Relaxed structures: Fddd Sc2Se3(001) on Fd-3m Si(110)

1 cell of Sc2Se3(001) on 2 of Si(110), with [1-10] along [1-1-2]; the film is strained by +0.2% and −0.1% in the plane and +0.1% along its normal. The learned potential PET-MAD placed the film on the substrate, for up to three pairs of terminations. DFT then relaxed up to 6 Å on each side of the interface, with the rest of the substrate held and the rest of the film rigid, and the same atoms of each slab alone.

The interface (4 H, 16 Sc, 24 Se and 48 Si atoms), relaxed in r2SCAN+rVV10:
92
Lattice="3.8403 5.431 0 -3.8403 5.431 0 0 0 60.48" pbc="T T F"
H 0.008 2.223 7.552
H -1.909 4.58 7.552
H 1.932 4.58 7.552
H 0.008 7.654 7.552
Si 0.008 1.355 8.769
Si -1.913 5.451 8.768
Si 1.927 5.451 8.768
Si 0.008 6.786 8.769
Si 0.006 2.723 10.668
Si -1.913 4.077 10.667
Si 1.927 4.077 10.667
Si 0.006 8.154 10.668
Si 0.004 1.359 12.581
Si -1.918 5.435 12.582
Si 1.922 5.435 12.582
Si 0.004 6.79 12.581
Si 0 2.716 14.495
Si -1.92 4.073 14.495
Si 1.92 4.073 14.495
Si 0 8.146 14.495
Si 0 1.358 16.415
Si -1.92 5.431 16.415
Si 1.92 5.431 16.415
Si 0 6.789 16.415
Si 0 2.716 18.335
Si -1.92 4.073 18.335
Si 1.92 4.073 18.335
Si 0 8.146 18.335
Si 0 1.358 20.256
Si -1.92 5.431 20.256
Si 1.92 5.431 20.256
Si 0 6.789 20.256
Si 0 2.716 22.176
Si -1.92 4.073 22.176
Si 1.92 4.073 22.176
Si 0 8.146 22.176
Si 0 1.358 24.096
Si -1.92 5.431 24.096
Si 1.92 5.431 24.096
Si 0 6.789 24.096
Si 0.009 2.713 26.016
Si -1.923 4.056 26.027
Si 1.918 4.082 26.015
Si -0.013 8.143 26.015
Si 0.037 1.378 27.948
Si 1.918 5.528 27.884
Si -0.043 6.805 27.945
Si -1.925 5.396 27.971
Si 1.918 4.002 29.629
Si -1.927 3.883 29.796
Si 0.035 2.596 29.947
Si -0.044 8.019 29.945
Se 1.925 5.065 31.834
Se -1.938 5.043 31.876
Sc -1.924 7.709 31.932
Se -0.008 2.226 33.815
Sc 0.005 4.94 33.751
Se -0.002 7.686 33.816
Sc -0.016 10.371 33.779
Se 1.896 4.937 35.627
Se -1.903 4.979 35.621
Sc -1.927 7.667 35.672
Se 0.017 2.265 37.619
Sc -0.008 4.957 37.596
Se -0.037 7.651 37.62
Se -1.906 4.955 39.508
Se 1.893 4.957 39.508
Sc -1.931 7.672 39.532
Sc 1.911 7.672 39.484
Se -0.038 2.263 41.397
Sc -0.006 4.96 41.42
Se 0.016 7.654 41.398
Se -1.9 4.938 43.377
Se 1.88 4.98 43.377
Sc 1.913 7.674 43.353
Sc -0.01 10.386 45.239
Se -0.027 2.241 45.265
Sc -0.009 4.956 45.292
Se 0.014 7.671 45.266
Se -1.958 4.935 47.154
Se 1.937 4.98 47.156
Sc 1.913 7.672 47.176
Sc -0.009 10.388 49.033
Se -0.03 2.207 49.125
Se 0.013 7.709 49.127
Se 1.856 4.945 50.932
Se -1.876 4.969 50.933
Sc -1.93 7.675 51.077
Sc 1.908 7.674 51.083
Sc -0.01 10.392 52.567
Se -0.002 2.075 52.944
Se -0.019 7.841 52.942

The strained slab of Fddd Sc2Se3(001) alone (16 Sc and 24 Se atoms), relaxed in r2SCAN+rVV10:
40
Lattice="3.8403 5.431 0 -3.8403 5.431 0 0 0 34.56" pbc="T T F"
Se 1.921 4.79 6.724
Se -1.941 5.133 6.725
Sc -1.931 7.677 7.075
Sc -0.01 4.963 8.584
Sc -0.01 10.393 8.592
Se -0.051 2.233 8.726
Se 0.03 7.69 8.725
Se 1.883 4.928 10.534
Se -1.902 4.993 10.534
Sc -1.93 7.676 10.635
Se 0.016 2.268 12.511
Sc -0.009 4.96 12.488
Se -0.038 7.654 12.512
Se -1.907 4.958 14.4
Se 1.892 4.96 14.4
Sc -1.932 7.675 14.424
Sc 1.91 7.675 14.376
Se -0.039 2.266 16.289
Sc -0.007 4.962 16.311
Se 0.016 7.657 16.29
Sc 1.912 7.677 18.244
Se -1.901 4.941 18.269
Se 1.879 4.983 18.268
Sc -0.011 10.389 20.131
Se -0.027 2.244 20.156
Sc -0.009 4.959 20.184
Se 0.013 7.673 20.157
Se -1.959 4.938 22.045
Se 1.936 4.983 22.048
Sc 1.912 7.675 22.068
Sc -0.01 10.391 23.924
Se -0.03 2.21 24.017
Se 0.012 7.712 24.018
Se 1.855 4.947 25.824
Se -1.877 4.972 25.824
Sc -1.931 7.678 25.969
Sc 1.907 7.677 25.975
Sc -0.011 10.395 27.459
Se -0.003 2.077 27.835
Se -0.019 7.844 27.834
